Relaxed point defects in HgCuInTe3 (I-42d)

Each is one defect in a periodic cell, named by the atoms that it adds and removes. Nearby atoms may have rearranged, and its site needn't be the most stable one. Unless it was free, the lattice is the bulk crystal's, which may come from another functional.

Hg in place of one Cu atom (Cu35Hg37In36Te108, charge +1), relaxed in r2SCAN+rVV10:
216
Lattice="18.8587 0 0 0 18.8587 0 9.4293 9.4293 19.0507" pbc="T T T"
Hg 3.132 3.148 0.005
Hg 3.153 9.427 -0.001
Hg 15.714 15.722 0.005
Te 4.865 1.71 1.706
Te 11.116 1.698 1.718
Te 17.406 1.694 1.712
Te 1.444 4.619 1.713
Te 7.747 4.615 1.709
Te 14.015 4.605 1.722
Te 4.838 7.983 1.727
Te 11.118 7.987 1.715
Te 17.399 7.989 1.72
Te 1.454 10.88 1.721
Te 7.738 10.887 1.716
Te 14.019 10.89 1.722
Te 17.413 14.243 1.702
Te 4.843 14.26 1.722
Te 11.114 14.26 1.713
Te 1.457 17.165 1.718
Te 7.742 17.165 1.722
Te 13.995 17.166 1.708
In 3.21 18.824 3.142
In 15.661 18.897 3.147
Cu 18.811 3.189 3.247
In 3.14 6.297 3.198
In 9.427 6.304 3.197
In 15.7 6.307 3.189
In 3.157 12.562 3.189
In 9.43 12.572 3.197
In 15.711 12.58 3.196
Cu 18.899 15.659 3.242
In 9.427 18.867 3.193
Cu 6.308 3.178 3.257
Cu 12.539 3.174 3.258
Cu 6.279 9.457 3.263
Cu 12.544 9.456 3.258
Cu 18.833 9.457 3.261
Cu 6.316 15.692 3.265
Cu 12.53 15.726 3.26
Te 17.345 17.153 4.644
Te 20.378 20.557 4.645
Te 4.926 4.744 4.749
Te 7.677 7.885 4.747
Te 13.948 7.881 4.744
Te 20.243 7.884 4.741
Te 13.925 14.137 4.741
Te 7.679 20.452 4.746
Te 13.939 20.456 4.746
Te 11.171 4.726 4.759
Te 17.456 4.735 4.756
Te 4.904 11 4.768
Te 11.174 10.998 4.762
Te 17.456 11 4.76
Te 7.68 14.133 4.769
Te 20.258 14.124 4.763
Te 4.924 17.269 4.751
Te 11.169 17.287 4.758
Cu 6.319 6.316 6.236
Cu 12.562 6.311 6.217
Cu 18.864 6.315 6.211
Cu 18.877 12.539 6.233
Cu 12.576 12.55 6.24
Cu 6.314 18.86 6.209
Cu 12.558 18.876 6.21
In 9.43 3.146 6.33
In 15.663 3.202 6.304
In 3.147 9.423 6.326
In 9.431 9.423 6.331
In 15.706 9.42 6.328
Cu 6.317 12.543 6.256
In 3.199 15.658 6.301
In 9.43 15.706 6.335
Hg 18.855 18.858 6.321
In 3.211 3.2 6.365
In 15.65 15.654 6.367
Te 7.745 4.852 7.794
Te 13.989 4.873 7.802
Te 20.326 4.881 7.78
Te 4.847 7.734 7.794
Te 11.12 7.732 7.798
Te 17.41 7.728 7.791
Te 7.754 11.111 7.817
Te 14.019 11.115 7.802
Te 20.314 11.112 7.806
Te 4.869 13.986 7.81
Te 11.127 14.003 7.794
Te 17.394 13.971 7.782
Te 7.74 17.417 7.791
Te 13.982 17.404 7.783
Te 4.88 20.311 7.786
Te 11.121 20.302 7.793
Te 20.463 17.251 7.984
Te 17.253 20.462 7.987
Hg 9.433 6.29 9.541
Hg 15.708 6.299 9.529
Hg 22.024 6.31 9.549
Hg 6.283 9.429 9.538
Hg 12.556 9.434 9.535
Hg 18.845 9.429 9.533
Hg 9.44 12.569 9.546
Hg 22.011 12.554 9.536
Hg 6.297 15.72 9.522
Hg 12.54 15.702 9.543
Hg 9.431 18.857 9.535
Hg 6.305 22.032 9.541
Hg 12.545 22.017 9.524
Hg 15.697 12.544 9.556
Hg 18.763 15.593 9.603
Hg 15.593 18.773 9.61
Hg 22.127 18.933 9.609
Hg 18.937 22.14 9.606
Te 7.978 7.976 11.264
Te 14.258 7.984 11.261
Te 20.545 7.982 11.263
Te 10.874 10.872 11.278
Te 17.161 10.865 11.276
Te 23.451 10.866 11.273
Te 20.562 14.234 11.281
Te 7.983 14.264 11.26
Te 14.263 14.268 11.257
Te 23.477 17.142 11.293
Te 10.867 17.163 11.271
Te 17.155 17.156 11.288
Te 7.981 20.55 11.259
Te 14.228 20.567 11.28
Te 20.552 20.553 11.27
Te 10.865 23.449 11.274
Te 23.443 23.444 11.267
Te 17.139 23.477 11.293
In 12.575 12.571 12.728
In 18.859 12.552 12.746
In 25.149 12.569 12.724
In 12.554 18.856 12.746
In 18.858 18.858 12.743
In 25.161 18.857 12.743
In 12.567 25.146 12.726
In 25.144 25.141 12.726
In 18.856 25.158 12.745
Cu 9.422 9.411 12.839
Cu 15.703 9.412 12.838
Cu 22.004 9.408 12.833
Cu 9.428 15.694 12.834
Cu 15.701 15.696 12.844
Cu 21.995 15.697 12.84
Cu 9.42 21.986 12.836
Cu 15.703 21.986 12.841
Cu 22 21.987 12.839
Te 11.001 8.032 14.301
Te 17.28 8.04 14.305
Te 23.577 8.028 14.297
Te 7.862 10.822 14.291
Te 14.148 10.824 14.292
Te 20.448 10.813 14.295
Te 11.003 14.315 14.297
Te 17.286 14.313 14.296
Te 23.577 14.313 14.295
Te 7.876 17.105 14.293
Te 14.136 17.102 14.297
Te 20.44 17.109 14.291
Te 10.99 20.608 14.306
Te 17.281 20.605 14.297
Te 23.578 20.604 14.296
Te 7.863 23.397 14.288
Te 14.145 23.401 14.29
Te 20.439 23.399 14.286
Cu 18.871 9.428 15.748
Cu 18.869 15.71 15.746
Cu 25.154 15.719 15.742
Cu 12.582 21.999 15.747
Cu 18.868 22.008 15.74
Cu 25.155 22.008 15.747
Cu 12.581 9.427 15.753
Cu 25.152 9.429 15.752
Cu 12.571 15.703 15.767
In 9.432 12.567 15.862
In 15.713 12.569 15.867
In 22.01 12.565 15.866
In 15.71 18.849 15.864
In 9.431 18.852 15.871
In 22.009 18.858 15.867
In 9.43 25.14 15.864
In 15.713 25.143 15.866
In 22.01 25.137 15.864
Te 11.139 10.874 17.317
Te 17.431 10.878 17.307
Te 23.712 10.871 17.32
Te 14.019 14.264 17.327
Te 20.311 14.266 17.313
Te 26.592 14.269 17.314
Te 11.138 17.162 17.319
Te 17.423 17.159 17.306
Te 23.712 17.158 17.311
Te 26.584 20.55 17.313
Te 14.017 20.554 17.317
Te 20.304 20.556 17.31
Te 11.138 23.447 17.312
Te 17.421 23.446 17.307
Te 23.714 23.448 17.317
Te 14.02 26.842 17.323
Te 20.302 26.831 17.309
Te 26.59 26.837 17.319
Hg 9.433 9.431 19.029
Hg 15.738 9.431 19.028
Hg 21.98 9.441 19.024
Hg 18.857 12.579 19.041
Hg 25.134 12.592 19.045
Hg 15.713 15.734 19.035
Hg 21.998 15.729 19.034
Hg 28.275 15.741 19.031
Hg 18.854 18.863 19.038
Hg 25.132 18.865 19.047
Hg 9.443 21.982 19.021
Hg 15.719 22.006 19.033
Hg 22.004 22.004 19.031
Hg 12.582 25.134 19.045
Hg 18.854 25.144 19.04

Cu in place of one Hg atom (Cu37Hg35In36Te108, charge -1), relaxed in r2SCAN+rVV10:
216
Lattice="18.8587 0 0 0 18.8587 0 9.4293 9.4293 19.0507" pbc="T T T"
Hg 6.301 0.006 0.003
Hg 15.693 3.17 0.003
Hg 3.171 9.435 0.002
Hg 15.678 9.437 0.006
Hg 3.159 15.696 0.012
Hg 15.694 15.711 -0.001
Hg 12.568 18.855 -0.001
Hg 12.495 6.395 0.086
Hg 6.373 12.47 0.083
Te 10.967 8.143 1.608
Te 7.897 10.718 1.6
Te 4.838 1.696 1.726
Te 11.11 1.699 1.713
Te 17.394 1.696 1.712
Te 1.447 4.602 1.716
Te 7.728 4.627 1.719
Te 13.998 4.625 1.715
Te 4.856 7.957 1.704
Te 17.399 7.991 1.719
Te 1.462 10.887 1.718
Te 13.99 10.896 1.717
Te 4.865 14.233 1.708
Te 11.114 14.229 1.712
Te 17.405 14.27 1.72
Te 1.462 17.171 1.719
Te 7.751 17.161 1.721
Te 14.011 17.162 1.734
In 9.456 6.344 3.135
In 9.403 12.508 3.139
In 3.144 6.3 3.187
In 15.71 6.294 3.194
Cu 6.342 9.437 3.198
Cu 12.509 9.407 3.229
In 3.155 12.576 3.2
In 15.702 12.571 3.18
In 3.151 18.86 3.205
In 9.429 18.864 3.195
In 15.703 18.866 3.194
Cu 6.287 3.176 3.258
Cu 12.545 3.172 3.255
Cu 18.83 3.172 3.253
Cu 18.837 9.464 3.26
Cu 6.306 15.683 3.261
Cu 12.521 15.694 3.254
Cu 18.833 15.745 3.263
Te 11.172 4.742 4.733
Te 7.682 7.865 4.737
Te 13.939 7.877 4.726
Te 20.246 7.886 4.739
Te 4.934 10.98 4.716
Te 7.695 14.115 4.735
Te 13.958 14.158 4.743
Te 20.245 14.165 4.739
Te 4.911 17.263 4.743
Te 7.676 20.45 4.745
Te 13.953 20.455 4.741
Te 20.244 20.455 4.736
Te 4.89 4.717 4.755
Te 17.463 4.72 4.759
Te 11.178 10.998 4.751
Te 17.457 11.008 4.759
Te 11.176 17.279 4.752
Te 17.457 17.295 4.759
Cu 6.302 6.295 6.207
Cu 12.58 6.298 6.206
Cu 18.873 6.304 6.209
Cu 6.299 12.559 6.21
Cu 12.583 12.573 6.208
Cu 18.88 12.573 6.213
Cu 6.3 18.857 6.205
Cu 12.579 18.867 6.205
Cu 18.874 18.87 6.206
In 3.143 3.138 6.33
In 15.711 3.139 6.33
In 9.433 3.159 6.313
In 3.17 9.433 6.307
In 9.43 9.423 6.317
In 15.7 9.42 6.318
In 3.15 15.708 6.328
In 9.428 15.694 6.318
In 15.711 15.71 6.33
Te 7.737 4.846 7.792
Te 14.019 4.848 7.79
Te 20.307 4.848 7.789
Te 4.85 7.729 7.788
Te 11.128 7.728 7.791
Te 17.411 7.733 7.787
Te 7.742 11.123 7.794
Te 14.019 11.127 7.791
Te 20.324 11.122 7.783
Te 4.847 14.003 7.788
Te 11.132 14.008 7.792
Te 17.417 14.01 7.786
Te 7.743 17.408 7.784
Te 14.018 17.419 7.79
Te 20.312 17.416 7.783
Te 4.848 20.297 7.786
Te 11.12 20.306 7.78
Te 17.415 20.299 7.786
Hg 9.437 6.286 9.533
Hg 15.725 6.282 9.532
Hg 22.01 6.292 9.53
Hg 6.284 9.442 9.53
Hg 12.564 9.432 9.529
Hg 18.857 9.437 9.524
Hg 9.431 12.571 9.534
Hg 15.715 12.568 9.53
Hg 21.998 12.579 9.535
Hg 6.279 15.726 9.523
Hg 12.562 15.723 9.527
Hg 18.848 15.727 9.52
Hg 9.434 18.858 9.529
Hg 15.722 18.853 9.531
Hg 22.006 18.862 9.527
Hg 6.287 22.009 9.529
Hg 12.566 22.005 9.521
Hg 18.858 22.005 9.523
Te 7.98 7.979 11.264
Te 14.268 7.978 11.259
Te 20.546 7.974 11.264
Te 10.873 10.873 11.274
Te 17.171 10.884 11.27
Te 23.443 10.876 11.273
Te 7.979 14.269 11.259
Te 14.267 14.269 11.26
Te 20.546 14.274 11.261
Te 10.876 17.165 11.277
Te 17.16 17.159 11.269
Te 23.441 17.159 11.268
Te 7.975 20.543 11.268
Te 14.266 20.551 11.256
Te 20.552 20.55 11.258
Te 10.872 23.442 11.271
Te 17.16 23.439 11.27
Te 23.444 23.443 11.268
In 12.574 12.572 12.732
In 18.849 12.596 12.748
In 25.143 12.577 12.733
In 12.589 18.852 12.745
In 18.858 18.857 12.739
In 25.126 18.861 12.744
In 12.578 25.136 12.732
In 18.866 25.122 12.742
In 25.147 25.138 12.731
Cu 9.426 9.411 12.848
Cu 15.726 9.412 12.83
Cu 21.991 9.412 12.842
Cu 9.422 15.702 12.848
Cu 15.715 15.697 12.845
Cu 21.991 15.703 12.846
Cu 9.421 21.984 12.849
Cu 15.715 21.978 12.844
Cu 21.993 21.984 12.843
Te 11.009 8.029 14.309
Te 17.292 8.025 14.3
Te 23.572 8.026 14.303
Te 7.859 10.822 14.3
Te 14.154 10.817 14.293
Te 20.436 10.832 14.293
Te 11.013 14.325 14.311
Te 17.294 14.349 14.336
Te 23.574 14.326 14.313
Te 7.848 17.107 14.302
Te 14.174 17.111 14.319
Te 20.433 17.111 14.305
Te 11.013 20.606 14.31
Te 17.295 20.604 14.313
Te 23.547 20.598 14.325
Te 7.842 23.38 14.311
Te 14.151 23.387 14.303
Te 20.431 23.367 14.318
Cu 12.598 9.416 15.775
Cu 18.87 9.431 15.751
Cu 25.137 9.433 15.767
Cu 12.606 15.713 15.78
Cu 18.844 15.776 15.826
Cu 25.115 15.752 15.798
Cu 12.613 21.968 15.798
Cu 18.9 21.951 15.812
Cu 25.111 21.999 15.792
In 9.431 12.574 15.87
In 15.719 12.57 15.869
In 21.994 12.581 15.883
In 15.778 18.824 15.918
In 9.428 18.854 15.867
In 21.941 18.886 15.921
In 9.429 25.131 15.868
In 15.73 25.127 15.879
In 21.998 25.135 15.871
Te 11.139 10.877 17.32
Te 17.426 10.876 17.32
Te 23.701 10.877 17.326
Te 14.051 14.279 17.342
Te 20.319 14.295 17.342
Te 26.587 14.277 17.321
Te 11.139 17.167 17.321
Te 23.662 17.17 17.34
Te 14.065 20.546 17.341
Te 26.587 20.548 17.328
Te 11.142 23.44 17.32
Te 17.409 23.414 17.333
Te 23.667 23.432 17.348
Te 14.033 26.829 17.336
Te 20.3 26.834 17.324
Te 26.588 26.834 17.323
Te 17.575 17.312 17.443
Te 20.147 20.403 17.443
Hg 9.431 9.432 19.045
Hg 12.584 12.586 19.047
Hg 18.843 12.611 19.049
Hg 9.426 15.732 19.043
Hg 15.82 15.791 18.963
Cu 18.861 18.858 19.047
Hg 21.895 21.927 18.968
Hg 9.432 22.003 19.044
Hg 18.858 25.112 19.044

One Cu vacancy (Cu35Hg36In36Te108, charge -1), relaxed in r2SCAN+rVV10:
215
Lattice="18.8587 0 0 0 18.8587 0 9.4293 9.4293 19.0507" pbc="T T T"
Hg 3.144 3.139 0.002
Hg 9.43 3.143 0.003
Hg 15.73 3.119 0.029
Hg 0.005 6.279 0.004
Hg 6.284 6.289 -0.001
Hg 12.583 6.277 0.008
Hg 3.127 9.442 0.001
Hg 9.426 9.432 0.003
Hg 15.714 9.426 0.006
Hg 12.575 12.571 0.004
Hg 18.844 12.592 0
Hg 15.71 15.724 0.004
Hg 3.105 15.751 0.022
Hg 18.85 18.87 0.029
Te 4.83 1.694 1.735
Te 11.118 1.694 1.739
Te 1.456 4.589 1.74
Te 7.74 4.6 1.731
Te 14.023 4.582 1.747
Te 4.825 7.985 1.722
Te 11.125 7.981 1.73
Te 17.404 7.973 1.735
Te 1.442 10.894 1.732
Te 7.733 10.893 1.723
Te 14.022 10.877 1.739
Te 4.817 14.275 1.722
Te 11.115 14.27 1.724
Te 17.403 14.284 1.741
Te 7.734 17.178 1.727
Te 14.019 17.18 1.726
Te 17.414 1.697 1.77
Te 1.436 17.182 1.768
In 3.138 6.295 3.211
In 9.432 6.292 3.208
In 15.724 6.27 3.221
In 3.123 12.596 3.216
In 9.423 12.583 3.207
In 15.709 12.585 3.206
In 15.739 18.817 3.241
In 3.107 18.916 3.25
In 9.422 18.866 3.22
Cu 12.567 3.128 3.316
Cu 18.93 3.118 3.332
Cu 6.265 3.165 3.28
Cu 12.56 9.433 3.302
Cu 18.839 9.449 3.283
Cu 6.26 9.457 3.264
Cu 6.253 15.746 3.266
Cu 12.551 15.745 3.269
Cu 18.77 15.783 3.33
Te 7.672 7.883 4.745
Te 7.667 14.174 4.745
Te 13.952 14.164 4.749
Te 4.891 4.725 4.77
Te 11.176 4.709 4.775
Te 17.478 4.693 4.776
Te 13.963 7.857 4.769
Te 20.235 7.867 4.765
Te 4.883 11.007 4.76
Te 11.172 11.004 4.768
Te 17.462 11.012 4.769
Te 20.238 14.187 4.761
Te 4.876 17.295 4.766
Te 11.182 17.295 4.779
Te 7.657 20.443 4.767
Te 13.976 20.426 4.775
Te 17.498 17.363 4.858
Te 20.206 20.377 4.856
Cu 6.304 6.3 6.22
Cu 12.592 6.266 6.246
Cu 6.296 12.586 6.211
Cu 12.585 12.579 6.221
Cu 18.864 12.605 6.227
In 3.119 3.127 6.296
Cu 18.883 6.258 6.254
In 3.138 9.425 6.334
In 9.426 9.423 6.338
In 15.719 9.427 6.337
In 9.425 15.715 6.337
In 15.739 15.726 6.287
Cu 12.615 18.839 6.263
Cu 6.253 18.877 6.25
In 9.423 21.99 6.341
In 21.985 15.741 6.374
In 15.747 21.962 6.372
Te 20.232 17.486 7.67
Te 17.501 20.213 7.666
Te 7.732 4.843 7.795
Te 14.039 4.825 7.801
Te 20.306 4.809 7.816
Te 4.839 7.726 7.794
Te 11.128 7.722 7.795
Te 17.415 7.722 7.793
Te 7.733 11.134 7.79
Te 14.027 11.135 7.794
Te 20.308 11.138 7.787
Te 4.84 14.014 7.789
Te 11.127 14.014 7.793
Te 17.419 14.041 7.797
Te 7.727 17.418 7.792
Te 14.061 17.403 7.812
Te 4.802 20.301 7.809
Te 11.133 20.295 7.795
Hg 9.429 6.279 9.533
Hg 15.72 6.282 9.536
Hg 21.998 6.263 9.522
Hg 6.273 9.44 9.52
Hg 12.569 9.439 9.519
Hg 18.852 9.442 9.51
Hg 9.428 12.577 9.53
Hg 15.727 12.603 9.518
Hg 22.003 12.579 9.53
Hg 6.271 15.724 9.52
Hg 12.592 15.721 9.514
Hg 18.947 15.79 9.462
Hg 21.921 18.77 9.471
Hg 9.427 18.856 9.524
Hg 15.796 18.949 9.466
Hg 18.757 21.924 9.464
Hg 6.252 22.002 9.511
Hg 12.571 22.004 9.529
Te 20.551 7.978 11.24
Te 17.164 10.885 11.249
Te 20.544 14.274 11.241
Te 10.886 17.161 11.247
Te 17.178 17.172 11.21
Te 23.442 17.176 11.244
Te 14.275 20.536 11.237
Te 20.534 20.538 11.208
Te 7.968 20.552 11.241
Te 17.177 23.438 11.247
Te 7.975 7.98 11.25
Te 14.262 7.978 11.251
Te 10.881 10.88 11.259
Te 23.449 10.88 11.263
Te 7.973 14.268 11.251
Te 14.266 14.266 11.264
Te 10.88 23.446 11.263
Te 23.447 23.447 11.27
In 12.58 12.568 12.732
In 18.859 12.577 12.719
In 25.15 12.57 12.728
In 18.864 18.848 12.696
In 12.58 18.852 12.717
In 25.141 18.859 12.721
In 12.581 25.136 12.729
In 18.867 25.138 12.714
In 25.149 25.14 12.728
Cu 9.444 9.404 12.808
Cu 15.737 9.41 12.799
Cu 22.005 9.397 12.807
Cu 9.451 15.7 12.797
Cu 15.749 15.742 12.778
Cu 22.016 15.698 12.792
Cu 9.431 21.964 12.802
Cu 15.742 21.961 12.785
Cu 21.971 21.95 12.78
Te 11.006 8.025 14.294
Te 17.292 8.024 14.286
Te 23.575 8.029 14.296
Te 7.878 10.815 14.276
Te 14.167 10.812 14.276
Te 20.445 10.821 14.27
Te 11.002 14.316 14.294
Te 17.285 14.329 14.279
Te 23.574 14.318 14.289
Te 7.872 17.101 14.268
Te 14.166 17.105 14.272
Te 20.446 17.101 14.265
Te 11.005 20.599 14.289
Te 17.299 20.593 14.283
Te 23.563 20.606 14.283
Te 7.878 23.387 14.275
Te 14.171 23.377 14.264
Te 20.444 23.383 14.269
Cu 12.583 9.436 15.743
Cu 18.869 9.437 15.736
Cu 25.159 9.432 15.745
Cu 12.587 15.725 15.737
Cu 18.87 15.724 15.736
Cu 25.16 15.715 15.744
Cu 12.583 22.013 15.737
Cu 18.87 22.004 15.738
Cu 25.15 22.008 15.737
In 9.429 12.566 15.869
In 15.72 12.574 15.854
In 22.001 12.57 15.86
In 21.999 18.847 15.855
In 9.424 18.851 15.857
In 15.72 18.856 15.858
In 9.429 25.137 15.867
In 15.712 25.134 15.855
In 21.999 25.132 15.858
Te 11.13 10.865 17.32
Te 17.421 10.876 17.311
Te 23.711 10.878 17.315
Te 14.018 14.267 17.315
Te 20.304 14.271 17.318
Te 26.585 14.261 17.326
Te 11.132 17.158 17.314
Te 17.421 17.159 17.316
Te 23.706 17.156 17.316
Te 14.017 20.553 17.313
Te 20.307 20.553 17.317
Te 26.586 20.555 17.317
Te 11.14 23.447 17.319
Te 17.421 23.443 17.31
Te 23.707 23.444 17.317
Te 14.014 26.833 17.316
Te 20.304 26.841 17.311
Te 26.596 26.846 17.322
Hg 15.703 9.44 19.044
Hg 21.997 9.442 19.044
Hg 15.701 22.018 19.045
Hg 18.849 25.151 19.047
